Relaxed structures from a DFT study of these cases:
- atomic O on the Si-terminated C54-TiSi2(111) surface; axes a < b < c, 1.5 O atoms/nm²
- subsurface interstitial O under the Si-terminated C54-TiSi2(111) surface; axes a < b < c, 1.5 O atoms/nm²
- inward diffusion of O at the Si-terminated C54-TiSi2(111) surface; axes a < b < c, 1.5 O atoms/nm²
- outward diffusion of O at the Si-terminated C54-TiSi2(111) surface; axes a < b < c, 1.5 O atoms/nm²
- the transition state for diffusion of O into the Si-terminated C54-TiSi2(111) surface; axes a < b < c, 1.5 O atoms/nm²

They can include metastable forms, forms that only their symmetry keeps from distorting, and reference structures, such as a clean host or a free molecule. Many lattices were held, and may come from another functional. Learned potentials proposed many of the starting structures, and made any amorphous part.

A slab (1 O, 36 Si and 18 Ti atoms), relaxed in rev-vdW-DF2 with the first 15 atoms held:
55
Lattice="7.6399 0 0 -3.5942 8.9087 0 0 0 24.4" pbc="T T F"
Si 1.923 2.756 5.5
Si -1.822 5.725 5.5
Si 2.073 8.695 5.5
Si 4.988 2.775 6.434
Si 1.243 5.744 6.434
Si -2.502 8.714 6.434
Ti 3.425 0.784 6.756
Ti -0.319 3.754 6.756
Ti 3.576 6.724 6.756
Ti 6.49 0.804 7.689
Ti 2.746 3.773 7.689
Ti -0.999 6.743 7.689
Si 1.183 1.783 8.011
Si 5.079 4.752 8.011
Si 1.334 7.722 8.011
Si 4.261 1.83 8.928
Si 0.516 4.794 8.924
Si 4.405 7.77 8.931
Si -1.101 2.859 9.215
Si 2.791 5.832 9.208
Si -0.956 8.805 9.208
Si 1.948 2.854 10.14
Si -1.797 5.815 10.14
Si 2.087 8.811 10.143
Ti 0.381 0.867 10.515
Ti 4.285 3.839 10.499
Ti 0.535 6.802 10.494
Ti 3.434 0.901 11.431
Ti -0.301 3.868 11.425
Ti 3.584 6.851 11.413
Si 5.779 1.854 11.748
Si 2.039 4.817 11.706
Si -1.719 7.779 11.69
Si 1.251 1.93 12.691
Si 5.13 4.88 12.694
Si 1.389 7.843 12.686
Si 3.519 2.949 12.95
Si -0.24 5.906 12.957
Si 3.672 8.899 12.994
Si -0.902 8.838 13.721
Si 2.854 5.934 13.751
Si -1.033 2.93 13.857
Ti 4.974 0.965 14.281
Ti 1.284 3.978 14.267
Ti -2.471 6.899 14.367
Ti 4.318 3.957 15.144
Ti 0.593 6.901 15.127
Ti 0.377 1.052 15.324
Si 2.74 2.047 15.391
Si -0.963 4.949 15.418
Si 2.891 7.949 15.381
Si 2.689 5.615 16.118
Si -1.012 8.645 16.077
Si 6.013 2.605 16.3
O -0.32 1.844 16.93

A slab (1 O, 36 Si and 18 Ti atoms), relaxed in rev-vdW-DF2 with the first 15 atoms held:
55
Lattice="7.6399 0 0 -3.5942 8.9087 0 0 0 24.4" pbc="T T F"
Si 1.923 2.756 5.5
Si -1.822 5.725 5.5
Si 2.073 8.695 5.5
Si 4.988 2.775 6.434
Si 1.243 5.744 6.434
Si -2.502 8.714 6.434
Ti 3.425 0.784 6.756
Ti -0.319 3.754 6.756
Ti 3.576 6.724 6.756
Ti 6.49 0.804 7.689
Ti 2.746 3.773 7.689
Ti -0.999 6.743 7.689
Si 1.183 1.783 8.011
Si 5.079 4.752 8.011
Si 1.334 7.722 8.011
Si 4.259 1.827 8.932
Si 0.519 4.799 8.925
Si 4.41 7.766 8.929
Si -1.103 2.859 9.21
Si 2.794 5.828 9.209
Si -0.953 8.799 9.216
Si 1.945 2.86 10.143
Si -1.796 5.828 10.136
Si 2.095 8.797 10.134
Ti 0.391 0.857 10.514
Ti 4.283 3.84 10.508
Ti 0.542 6.8 10.509
Ti 3.437 0.904 11.433
Ti -0.309 3.884 11.415
Ti 3.589 6.849 11.412
Si 5.787 1.84 11.717
Si 2.038 4.826 11.726
Si -1.702 7.778 11.718
Si 1.25 1.914 12.691
Si 5.131 4.906 12.701
Si 1.381 7.85 12.698
Si 3.512 2.952 12.979
Si -0.228 5.902 12.982
Si 3.656 8.891 12.965
Si -1.068 2.979 13.732
Si 2.882 5.911 13.796
Si -0.906 8.903 13.778
Ti 5.033 0.994 14.324
Ti 1.26 3.929 14.306
Ti -2.443 6.945 14.441
Ti 4.369 4.009 15.129
Ti 0.613 6.874 15.143
Ti 0.524 0.951 15.159
Si 2.778 7.971 15.398
Si 2.785 2.141 15.495
Si -0.976 5.019 15.514
O 4.337 8.056 16.039
Si 6.505 2.662 16.076
Si 2.568 5.474 16.129
Si -0.552 8.838 16.147

A slab (1 O, 36 Si and 18 Ti atoms), relaxed in rev-vdW-DF2 with the first 15 atoms held:
55
Lattice="7.6399 0 0 -3.5942 8.9087 0 0 0 24.4" pbc="T T F"
Si 1.923 2.756 5.5
Si -1.822 5.725 5.5
Si 2.073 8.695 5.5
Si 4.988 2.775 6.434
Si 1.243 5.744 6.434
Si -2.502 8.714 6.434
Ti 3.425 0.784 6.756
Ti -0.319 3.754 6.756
Ti 3.576 6.724 6.756
Ti 6.49 0.804 7.689
Ti 2.746 3.773 7.689
Ti -0.999 6.743 7.689
Si 1.183 1.783 8.011
Si 5.079 4.752 8.011
Si 1.334 7.722 8.011
Si 4.259 1.824 8.929
Si 0.512 4.802 8.926
Si 4.408 7.765 8.93
Si -1.106 2.86 9.209
Si 2.79 5.83 9.212
Si -0.955 8.795 9.22
Si 1.947 2.854 10.138
Si -1.806 5.838 10.146
Si 2.096 8.795 10.143
Ti 0.389 0.863 10.502
Ti 4.281 3.831 10.505
Ti 0.538 6.804 10.51
Ti 3.439 0.901 11.423
Ti -0.312 3.882 11.409
Ti 3.586 6.852 11.419
Si 5.784 1.846 11.713
Si 2.035 4.813 11.715
Si -1.703 7.795 11.769
Si 1.23 1.926 12.681
Si 5.133 4.88 12.695
Si 1.381 7.854 12.715
Si 3.519 2.941 12.96
Si -0.242 5.905 12.989
Si 3.671 8.872 12.99
Si -1.028 2.942 13.743
Si 2.847 5.909 13.746
Si 2.713 0.012 13.845
Ti 5.039 0.982 14.346
Ti 1.277 3.939 14.338
Ti -2.483 6.902 14.342
Ti 4.362 3.963 15.118
Ti 0.478 1.007 15.165
Ti 0.63 6.916 15.158
Si 2.8 2.045 15.465
Si -0.966 5.027 15.465
Si 2.926 8.019 15.473
Si 6.47 2.697 16.095
Si 2.755 5.67 16.104
Si -1.126 8.305 16.216
O 1.989 0.989 16.69

A slab (1 O, 36 Si and 18 Ti atoms), relaxed in rev-vdW-DF2 with the first 15 atoms held:
55
Lattice="7.6399 0 0 -3.5942 8.9087 0 0 0 24.4" pbc="T T F"
Si 1.923 2.756 5.5
Si -1.822 5.725 5.5
Si 2.073 8.695 5.5
Si 4.988 2.775 6.434
Si 1.243 5.744 6.434
Si -2.502 8.714 6.434
Ti 3.425 0.784 6.756
Ti -0.319 3.754 6.756
Ti 3.576 6.724 6.756
Ti 6.49 0.804 7.689
Ti 2.746 3.773 7.689
Ti -0.999 6.743 7.689
Si 1.183 1.783 8.011
Si 5.079 4.752 8.011
Si 1.334 7.722 8.011
Si 4.266 1.83 8.93
Si 0.519 4.803 8.924
Si 4.412 7.77 8.929
Si -1.097 2.86 9.219
Si 2.801 5.827 9.206
Si -0.952 8.802 9.204
Si 1.937 2.86 10.137
Si -1.796 5.809 10.144
Si 2.106 8.8 10.146
Ti 0.395 0.86 10.522
Ti 0.531 6.821 10.496
Ti 4.292 3.817 10.552
Ti 3.427 0.896 11.4
Ti -0.302 3.872 11.422
Ti 3.593 6.836 11.417
Si 1.984 4.894 11.673
Si -1.718 7.77 11.704
Si 5.78 1.828 11.756
Si 1.24 1.87 12.747
Si 5.182 4.872 12.739
Si 1.402 7.862 12.683
Si 3.314 3.121 12.868
Si -0.21 5.919 12.999
Si 3.692 8.823 13.019
Si -0.907 8.821 13.724
Si -0.998 2.957 13.762
Si 2.884 5.89 13.775
Ti 5.142 0.887 14.394
O 3.825 2.369 14.388
Ti 1.233 3.986 14.36
Ti -2.444 6.891 14.377
Ti 0.549 1.012 15.128
Ti 0.697 7.021 15.134
Ti 4.46 4.07 15.244
Si -0.856 5.12 15.544
Si 3.041 8.037 15.564
Si 2.687 2.309 15.894
Si -0.991 2.789 16.133
Si -0.891 8.763 16.097
Si 2.817 5.744 16.162

A slab (1 O, 36 Si and 18 Ti atoms), relaxed in rev-vdW-DF2 with the first 15 atoms held:
55
Lattice="7.6399 0 0 -3.5942 8.9087 0 0 0 24.4" pbc="T T F"
Si 1.923 2.756 5.5
Si -1.822 5.725 5.5
Si 2.073 8.695 5.5
Si 4.988 2.775 6.434
Si 1.243 5.744 6.434
Si -2.502 8.714 6.434
Ti 3.425 0.784 6.756
Ti -0.319 3.754 6.756
Ti 3.576 6.724 6.756
Ti 6.49 0.804 7.689
Ti 2.746 3.773 7.689
Ti -0.999 6.743 7.689
Si 1.183 1.783 8.011
Si 5.079 4.752 8.011
Si 1.334 7.722 8.011
Si 4.257 1.83 8.934
Si 0.516 4.786 8.92
Si 4.416 7.779 8.922
Si -1.105 2.853 9.215
Si 2.788 5.831 9.206
Si -0.945 8.811 9.216
Si 1.947 2.862 10.142
Si -1.807 5.81 10.128
Si 2.096 8.803 10.162
Ti 0.401 0.872 10.517
Ti 4.281 3.833 10.524
Ti 0.521 6.788 10.467
Ti -0.309 3.889 11.408
Ti 3.607 6.851 11.407
Ti 3.444 0.913 11.454
Si 5.833 1.859 11.749
Si 2.047 4.809 11.726
Si -1.715 7.773 11.67
Si 1.484 7.61 12.602
Si 1.284 1.973 12.734
Si 5.141 4.909 12.691
Si 7.24 0.002 13.005
Si 3.528 3.009 13.025
Si -0.237 5.859 13.001
O 0.518 8.799 13.497
Si 2.355 0.004 13.741
Si -1.002 3.067 13.762
Si 2.857 5.946 13.773
Ti 1.317 3.988 14.424
Ti -2.478 6.885 14.375
Ti 5.208 1.151 14.655
Ti 0.675 7.093 15.045
Ti 0.528 1.094 15.183
Ti 4.444 4.07 15.169
Si 2.859 2.172 15.542
Si 3.006 8.073 15.497
Si -0.875 5.21 15.57
Si -0.961 2.92 16.121
Si 2.761 5.764 16.131
Si -0.993 8.75 16.17

A slab (1 O, 36 Si and 18 Ti atoms), relaxed in rev-vdW-DF2 with the first 15 atoms held:
55
Lattice="7.6399 0 0 -3.5942 8.9087 0 0 0 24.4" pbc="T T F"
Si 1.923 2.756 5.5
Si -1.822 5.725 5.5
Si 2.073 8.695 5.5
Si 4.988 2.775 6.434
Si 1.243 5.744 6.434
Si -2.502 8.714 6.434
Ti 3.425 0.784 6.756
Ti -0.319 3.754 6.756
Ti 3.576 6.724 6.756
Ti 6.49 0.804 7.689
Ti 2.746 3.773 7.689
Ti -0.999 6.743 7.689
Si 1.183 1.783 8.011
Si 5.079 4.752 8.011
Si 1.334 7.722 8.011
Si 4.258 1.832 8.936
Si 0.525 4.801 8.93
Si 4.408 7.772 8.927
Si -1.1 2.864 9.21
Si 2.801 5.834 9.222
Si -0.957 8.806 9.206
Si 1.941 2.864 10.143
Si -1.784 5.843 10.08
Si 2.106 8.794 10.138
Ti 0.388 0.865 10.514
Ti 4.29 3.833 10.542
Ti 0.547 6.823 10.494
Ti 3.423 0.9 11.416
Ti -0.302 3.868 11.426
Ti 3.599 6.828 11.465
Si 5.737 1.86 11.686
Si 2.046 4.796 11.743
Si -1.699 7.777 11.702
Si 5.28 5.036 12.504
Si 1.308 1.874 12.707
Si 1.396 7.912 12.693
Si -0.086 5.942 12.902
Si 3.535 2.951 13.002
Si 3.666 8.881 12.977
Si -0.868 2.677 13.708
Si 2.687 6.015 13.796
Si -0.894 8.859 13.791
Ti 1.263 3.901 14.347
O 5.373 4.937 14.31
Ti 4.992 0.993 14.358
Ti -2.539 6.976 14.378
Ti 0.539 6.958 15.137
Ti 0.419 0.874 15.187
Ti 4.159 3.839 15.367
Si 2.674 1.9 15.459
Si -0.863 4.95 15.494
Si 2.833 7.948 15.537
Si 6.466 2.644 16.101
Si 2.551 5.61 16.177
Si -1.158 8.5 16.18

A slab (1 O, 36 Si and 18 Ti atoms), relaxed in rev-vdW-DF2 with the first 15 atoms held:
55
Lattice="7.6399 0 0 -3.5942 8.9087 0 0 0 24.4" pbc="T T F"
Si 1.923 2.756 5.5
Si -1.822 5.725 5.5
Si 2.073 8.695 5.5
Si 4.988 2.775 6.434
Si 1.243 5.744 6.434
Si -2.502 8.714 6.434
Ti 3.425 0.784 6.756
Ti -0.319 3.754 6.756
Ti 3.576 6.724 6.756
Ti 6.49 0.804 7.689
Ti 2.746 3.773 7.689
Ti -0.999 6.743 7.689
Si 1.183 1.783 8.011
Si 5.079 4.752 8.011
Si 1.334 7.722 8.011
Si 4.259 1.834 8.926
Si 0.515 4.798 8.926
Si 4.411 7.771 8.928
Si -1.102 2.867 9.214
Si 2.791 5.828 9.211
Si -0.953 8.799 9.21
Si 1.948 2.864 10.146
Si -1.797 5.821 10.146
Si 2.101 8.782 10.14
Ti 0.387 0.878 10.496
Ti 4.284 3.838 10.519
Ti 0.536 6.797 10.503
Ti 3.426 0.91 11.419
Ti -0.312 3.88 11.45
Ti 3.603 6.835 11.415
Si 5.759 1.838 11.65
Si 2.031 4.809 11.727
Si -1.702 7.776 11.709
Si 1.241 1.933 12.712
Si 5.142 4.865 12.736
Si 1.386 7.849 12.67
Si 3.515 2.943 13.017
Si -0.245 5.939 13.03
Si 3.649 8.874 12.965
Si -1.053 2.814 13.719
Si 2.837 5.946 13.732
Si -0.93 8.893 13.736
Ti 5.001 0.94 14.297
Ti 1.254 4.002 14.323
Ti -2.507 6.951 14.281
Ti 0.482 0.986 15.123
Ti 0.667 7.043 15.148
Ti 4.511 3.947 15.206
O -0.722 3.833 15.292
Si 2.758 2.141 15.437
Si 2.971 8.018 15.503
Si -1.068 5.501 15.912
Si 2.745 5.642 16.062
Si -0.98 8.688 16.103
Si 6.247 2.298 16.344

A slab (1 O, 36 Si and 18 Ti atoms), relaxed in rev-vdW-DF2 with the first 15 atoms held:
55
Lattice="7.6399 0 0 -3.5942 8.9087 0 0 0 24.4" pbc="T T F"
Si 1.923 2.756 5.5
Si -1.822 5.725 5.5
Si 2.073 8.695 5.5
Si 4.988 2.775 6.434
Si 1.243 5.744 6.434
Si -2.502 8.714 6.434
Ti 3.425 0.784 6.756
Ti -0.319 3.754 6.756
Ti 3.576 6.724 6.756
Ti 6.49 0.804 7.689
Ti 2.746 3.773 7.689
Ti -0.999 6.743 7.689
Si 1.183 1.783 8.011
Si 5.079 4.752 8.011
Si 1.334 7.722 8.011
Si 4.261 1.844 8.915
Si 0.521 4.811 8.937
Si 4.418 7.766 8.931
Si -1.075 2.886 9.169
Si 2.799 5.823 9.228
Si -0.943 8.804 9.225
Si 1.933 2.873 10.142
Si -1.813 5.817 10.148
Si 2.132 8.764 10.075
Ti 0.409 0.854 10.529
Ti 0.54 6.803 10.53
Ti 4.286 3.803 10.566
Ti 3.411 0.944 11.446
Ti -0.332 3.859 11.449
Ti 3.566 6.88 11.436
Si 5.844 1.845 11.51
Si -1.656 7.745 11.726
Si 2.019 4.823 11.758
O 5.144 0.747 12.747
Si 1.232 1.963 12.759
Si 5.139 4.888 12.755
Si 1.466 7.811 12.755
Si 3.433 3.052 13.04
Si -0.26 5.906 12.998
Si 4.004 8.754 13.054
Si -1.015 2.994 13.835
Si 2.883 5.952 13.791
Si -0.944 8.869 13.818
Ti 1.302 3.979 14.417
Ti -2.419 6.873 14.468
Ti 5.01 1.052 14.743
Ti 0.648 7.024 15.118
Ti 0.481 1.053 15.191
Ti 4.41 4.004 15.184
Si 2.985 8.042 15.499
Si 2.764 2.161 15.591
Si -0.894 5.074 15.557
Si -1.07 2.791 16.214
Si 2.777 5.727 16.15
Si -0.957 8.727 16.187

A slab (1 O, 36 Si and 18 Ti atoms), relaxed in rev-vdW-DF2 with the first 15 atoms held:
55
Lattice="7.6399 0 0 -3.5942 8.9087 0 0 0 24.4" pbc="T T F"
Si 1.923 2.756 5.5
Si -1.822 5.725 5.5
Si 2.073 8.695 5.5
Si 4.988 2.775 6.434
Si 1.243 5.744 6.434
Si -2.502 8.714 6.434
Ti 3.425 0.784 6.756
Ti -0.319 3.754 6.756
Ti 3.576 6.724 6.756
Ti 6.49 0.804 7.689
Ti 2.746 3.773 7.689
Ti -0.999 6.743 7.689
Si 1.183 1.783 8.011
Si 5.079 4.752 8.011
Si 1.334 7.722 8.011
Si 4.261 1.831 8.934
Si 0.519 4.794 8.93
Si 4.401 7.786 8.911
Si -1.099 2.85 9.221
Si 2.804 5.825 9.209
Si -0.93 8.811 9.185
Si 1.94 2.848 10.148
Si -1.767 5.804 10.124
Si 2.092 8.821 10.149
Ti 4.284 3.832 10.523
Ti 0.584 6.8 10.519
Ti 0.392 0.851 10.551
Ti 3.423 0.885 11.443
Ti -0.307 3.891 11.414
Ti 3.529 6.887 11.397
Si -1.658 7.789 11.567
Si 2.071 4.776 11.732
Si 5.789 1.847 11.779
Si 1.202 1.95 12.741
Si 5.013 4.837 12.73
Si 1.388 7.93 12.756
Si 3.464 2.897 13.021
Si 0.016 5.91 13.023
O -1.781 6.457 12.978
Si 3.686 8.894 13.065
Si 2.758 0.079 13.845
Si -1.086 3.126 13.756
Si 2.916 5.943 13.768
Ti 5.087 1.051 14.419
Ti 1.299 3.996 14.41
Ti -2.401 7.071 14.843
Ti 4.411 4.058 15.132
Ti 0.547 1.067 15.188
Ti 0.689 7.04 15.22
Si 2.849 2.179 15.564
Si -0.882 5.136 15.636
Si 2.959 8.15 15.622
Si -1.035 2.814 16.11
Si 2.85 5.805 16.134
Si -0.857 8.803 16.218

A slab (1 O, 36 Si and 18 Ti atoms), relaxed in rev-vdW-DF2 with the first 15 atoms held:
55
Lattice="7.6399 0 0 -3.5942 8.9087 0 0 0 24.4" pbc="T T F"
Si 1.923 2.756 5.5
Si -1.822 5.725 5.5
Si 2.073 8.695 5.5
Si 4.988 2.775 6.434
Si 1.243 5.744 6.434
Si -2.502 8.714 6.434
Ti 3.425 0.784 6.756
Ti -0.319 3.754 6.756
Ti 3.576 6.724 6.756
Ti 6.49 0.804 7.689
Ti 2.746 3.773 7.689
Ti -0.999 6.743 7.689
Si 1.183 1.783 8.011
Si 5.079 4.752 8.011
Si 1.334 7.722 8.011
Si 4.263 1.826 8.924
Si 0.502 4.799 8.914
Si 4.429 7.784 8.916
Si 2.818 5.882 9.14
Si -1.094 2.844 9.218
Si -0.945 8.799 9.22
Si -1.81 5.838 10.147
Si 2.087 8.799 10.149
Si 1.966 2.803 10.189
Ti 0.392 0.839 10.533
Ti 4.32 3.808 10.524
Ti 0.537 6.79 10.537
Ti 3.435 0.921 11.437
Ti -0.367 3.885 11.41
Si 2.055 4.868 11.404
Ti 3.606 6.897 11.388
Si 5.814 1.801 11.751
Si -1.69 7.785 11.759
Si 1.418 7.799 12.742
Si 1.275 1.842 12.774
Si 5.074 4.855 12.769
Si -0.359 5.979 12.997
Si 3.688 8.872 13.038
Si 3.693 2.759 13.122
O 2.113 4.612 13.128
Si -1.009 2.954 13.779
Si 2.848 6.083 13.789
Si -0.844 8.879 13.818
Ti -2.433 6.864 14.432
Ti 5.12 0.901 14.451
Ti 1.305 3.852 14.748
Ti 0.564 0.99 15.192
Ti 4.471 3.93 15.237
Ti 0.689 6.966 15.171
Si 2.904 2.033 15.605
Si -0.888 5.072 15.561
Si 3.039 8.061 15.665
Si -1.004 2.73 16.149
Si 2.883 5.712 16.118
Si -0.935 8.606 16.184

A slab (1 O, 36 Si and 18 Ti atoms), relaxed in rev-vdW-DF2 with the first 15 atoms held:
55
Lattice="7.6399 0 0 -3.5942 8.9087 0 0 0 24.4" pbc="T T F"
Si 1.923 2.756 5.5
Si -1.822 5.725 5.5
Si 2.073 8.695 5.5
Si 4.988 2.775 6.434
Si 1.243 5.744 6.434
Si -2.502 8.714 6.434
Ti 3.425 0.784 6.756
Ti -0.319 3.754 6.756
Ti 3.576 6.724 6.756
Ti 6.49 0.804 7.689
Ti 2.746 3.773 7.689
Ti -0.999 6.743 7.689
Si 1.183 1.783 8.011
Si 5.079 4.752 8.011
Si 1.334 7.722 8.011
Si 4.272 1.824 8.932
Si 0.527 4.79 8.934
Si 4.403 7.794 8.931
Si -1.099 2.866 9.204
Si 2.809 5.818 9.226
Si -0.958 8.818 9.211
Si 1.972 2.861 10.115
Si -1.905 5.894 10.062
Si 2.113 8.803 10.154
Ti 0.389 0.901 10.52
Ti 4.33 3.82 10.522
Ti 0.544 6.805 10.527
Ti -0.283 3.897 11.409
Ti 3.45 0.869 11.46
Ti 3.568 6.847 11.46
Si 5.788 1.853 11.746
Si -1.803 7.869 11.736
Si 2.208 4.647 11.795
O -0.091 5.83 12.056
Si 1.282 1.901 12.733
Si 4.901 4.89 12.759
Si 1.472 7.957 12.821
Si 7.287 -0.001 13.05
Si 3.552 2.853 13.102
Si -0.55 5.493 13.643
Si -0.972 2.927 13.752
Si 2.643 5.989 13.763
Si -0.799 8.737 13.806
Ti -2.552 6.88 14.418
Ti 5.079 1.049 14.476
Ti 1.328 3.868 14.488
Ti 0.54 1.06 15.187
Ti 4.434 4.001 15.215
Ti 0.654 6.974 15.29
Si 2.845 2.129 15.607
Si 2.978 8.089 15.569
Si -1.004 2.838 16.108
Si -1.044 5.269 16.103
Si 2.836 5.742 16.118
Si -0.974 8.698 16.18

A slab (1 O, 36 Si and 18 Ti atoms), relaxed in rev-vdW-DF2 with the first 15 atoms held:
55
Lattice="7.6399 0 0 -3.5942 8.9087 0 0 0 24.4" pbc="T T F"
Si 1.923 2.756 5.5
Si -1.822 5.725 5.5
Si 2.073 8.695 5.5
Si 4.988 2.775 6.434
Si 1.243 5.744 6.434
Si -2.502 8.714 6.434
Ti 3.425 0.784 6.756
Ti -0.319 3.754 6.756
Ti 3.576 6.724 6.756
Ti 6.49 0.804 7.689
Ti 2.746 3.773 7.689
Ti -0.999 6.743 7.689
Si 1.183 1.783 8.011
Si 5.079 4.752 8.011
Si 1.334 7.722 8.011
Si 4.26 1.83 8.929
Si 0.517 4.795 8.927
Si 4.41 7.774 8.925
Si -1.104 2.858 9.218
Si 2.79 5.831 9.207
Si -0.952 8.801 9.209
Si 1.951 2.857 10.131
Si -1.794 5.815 10.14
Si 2.09 8.803 10.147
Ti 0.388 0.864 10.514
Ti 4.291 3.835 10.508
Ti 0.536 6.804 10.504
Ti 3.441 0.909 11.416
Ti -0.302 3.86 11.437
Ti 3.585 6.851 11.413
Si 5.782 1.854 11.735
Si 2.045 4.809 11.711
Si -1.72 7.784 11.693
Si 1.253 1.912 12.715
Si 5.142 4.889 12.709
Si 1.386 7.844 12.7
Si 3.55 2.964 12.95
Si -0.238 5.91 12.96
Si 3.648 8.86 12.996
Si 2.842 5.964 13.728
Si -0.887 8.818 13.719
Si -0.997 2.935 13.846
Ti 1.292 4.017 14.265
Ti 4.982 0.98 14.449
Ti -2.476 6.897 14.36
Ti 0.406 0.948 15.142
Ti 0.587 6.901 15.124
Si 2.595 2.023 15.191
Ti 4.355 3.867 15.197
Si -0.96 4.912 15.513
Si 2.885 7.997 15.543
Si 2.74 5.64 16.066
Si -1.039 8.629 16.083
O 4.839 2.202 16.307
Si 6.489 2.609 16.339

A slab (1 O, 36 Si and 18 Ti atoms), relaxed in rev-vdW-DF2 with the first 15 atoms held:
55
Lattice="7.6399 0 0 -3.5942 8.9087 0 0 0 24.4" pbc="T T F"
Si 1.923 2.756 5.5
Si -1.822 5.725 5.5
Si 2.073 8.695 5.5
Si 4.988 2.775 6.434
Si 1.243 5.744 6.434
Si -2.502 8.714 6.434
Ti 3.425 0.784 6.756
Ti -0.319 3.754 6.756
Ti 3.576 6.724 6.756
Ti 6.49 0.804 7.689
Ti 2.746 3.773 7.689
Ti -0.999 6.743 7.689
Si 1.183 1.783 8.011
Si 5.079 4.752 8.011
Si 1.334 7.722 8.011
Si 4.277 1.844 8.916
Si 0.519 4.796 8.924
Si 4.396 7.77 8.914
Si -0.927 8.85 9.14
Si -1.097 2.86 9.22
Si 2.803 5.813 9.219
Si 1.936 2.86 10.149
Si 2.085 8.808 10.148
Si -1.777 5.772 10.189
Ti 0.386 0.851 10.538
Ti 4.287 3.807 10.533
Ti 0.576 6.778 10.524
Ti 3.455 0.958 11.389
Ti -0.31 3.89 11.438
Ti 3.529 6.855 11.411
Si -1.688 7.838 11.402
Si 2.071 4.769 11.75
Si 5.8 1.844 11.76
Si 1.267 1.862 12.742
Si 5.171 4.809 12.774
Si 1.331 7.825 12.768
Si 7.131 0.039 13.001
Si 3.538 2.932 13.038
Si -0.046 5.73 13.118
O -1.635 7.577 13.126
Si 2.694 0.142 13.787
Si -0.996 2.94 13.817
Si 2.887 5.921 13.777
Ti 5.055 0.925 14.432
Ti 1.375 3.872 14.451
Ti -2.441 6.828 14.753
Ti 0.541 1.029 15.171
Ti 4.461 3.962 15.192
Ti 0.727 6.901 15.237
Si -0.841 5.007 15.601
Si 3.006 8.048 15.567
Si 2.889 2.124 15.664
Si 2.893 5.706 16.147
Si -0.857 8.686 16.117
Si 6.557 2.671 16.182

A slab (1 O, 36 Si and 18 Ti atoms), relaxed in rev-vdW-DF2 with the first 15 atoms held:
55
Lattice="7.6399 0 0 -3.5942 8.9087 0 0 0 24.4" pbc="T T F"
Si 1.923 2.756 5.5
Si -1.822 5.725 5.5
Si 2.073 8.695 5.5
Si 4.988 2.775 6.434
Si 1.243 5.744 6.434
Si -2.502 8.714 6.434
Ti 3.425 0.784 6.756
Ti -0.319 3.754 6.756
Ti 3.576 6.724 6.756
Ti 6.49 0.804 7.689
Ti 2.746 3.773 7.689
Ti -0.999 6.743 7.689
Si 1.183 1.783 8.011
Si 5.079 4.752 8.011
Si 1.334 7.722 8.011
Si 4.26 1.823 8.927
Si 0.512 4.802 8.926
Si 4.409 7.77 8.928
Si -1.106 2.859 9.21
Si 2.791 5.831 9.212
Si -0.955 8.797 9.213
Si 1.948 2.85 10.138
Si -1.81 5.833 10.147
Si 2.101 8.797 10.149
Ti 0.394 0.864 10.514
Ti 4.276 3.828 10.502
Ti 0.533 6.807 10.508
Ti 3.443 0.894 11.416
Ti -0.312 3.882 11.411
Ti 3.586 6.851 11.427
Si 5.782 1.848 11.722
Si 2.031 4.81 11.697
Si -1.711 7.797 11.75
Si 1.239 1.917 12.692
Si 5.11 4.872 12.688
Si 1.387 7.848 12.712
Si 3.518 2.921 12.968
Si -0.266 5.914 12.988
Si 3.679 8.878 13.017
Si 2.806 5.905 13.726
Si -1.044 2.984 13.761
Si -0.908 8.907 13.845
Ti 5.054 0.991 14.265
Ti 1.265 3.95 14.337
Ti -2.509 6.88 14.325
Ti 4.335 3.957 15.115
Ti 0.622 6.927 15.138
Ti 0.561 1.152 15.164
Si -0.991 5.034 15.474
Si 2.949 8.144 15.504
Si 3.128 1.6 15.796
O 1.852 2.715 15.808
Si 6.37 2.69 16.129
Si 2.89 5.842 16.101
Si -1.238 8.334 16.235

A slab (1 O, 36 Si and 18 Ti atoms), relaxed in rev-vdW-DF2 with the first 15 atoms held:
55
Lattice="7.6399 0 0 -3.5942 8.9087 0 0 0 24.4" pbc="T T F"
Si 1.923 2.756 5.5
Si -1.822 5.725 5.5
Si 2.073 8.695 5.5
Si 4.988 2.775 6.434
Si 1.243 5.744 6.434
Si -2.502 8.714 6.434
Ti 3.425 0.784 6.756
Ti -0.319 3.754 6.756
Ti 3.576 6.724 6.756
Ti 6.49 0.804 7.689
Ti 2.746 3.773 7.689
Ti -0.999 6.743 7.689
Si 1.183 1.783 8.011
Si 5.079 4.752 8.011
Si 1.334 7.722 8.011
Si 4.263 1.829 8.926
Si 0.514 4.797 8.93
Si 4.409 7.766 8.932
Si -1.103 2.859 9.21
Si 2.79 5.831 9.216
Si -0.953 8.798 9.209
Si 1.949 2.858 10.135
Si -1.8 5.828 10.135
Si 2.096 8.799 10.143
Ti 0.388 0.87 10.507
Ti 4.287 3.831 10.508
Ti 0.542 6.796 10.514
Ti 3.437 0.914 11.415
Ti -0.305 3.879 11.413
Ti 3.589 6.842 11.433
Si 5.783 1.856 11.728
Si 2.044 4.808 11.718
Si -1.702 7.781 11.718
Si 1.237 1.936 12.7
Si 5.128 4.88 12.699
Si 1.403 7.85 12.691
Si 3.52 2.932 12.978
Si -0.238 5.922 12.964
Si 3.664 8.891 12.978
Si 2.679 0.01 13.734
Si -1.012 2.942 13.796
Si 2.839 5.931 13.774
Ti 5.008 0.957 14.304
Ti -2.455 6.933 14.325
Ti 1.303 3.975 14.441
Ti 0.475 1.04 15.126
Ti 4.359 3.902 15.141
Ti 0.675 6.89 15.157
Si -1.123 5.009 15.405
Si 2.772 2.045 15.506
Si 2.938 8.079 15.496
O 0.441 5.083 16.034
Si 6.315 2.504 16.128
Si 3.187 5.865 16.143
Si -0.987 8.599 16.078
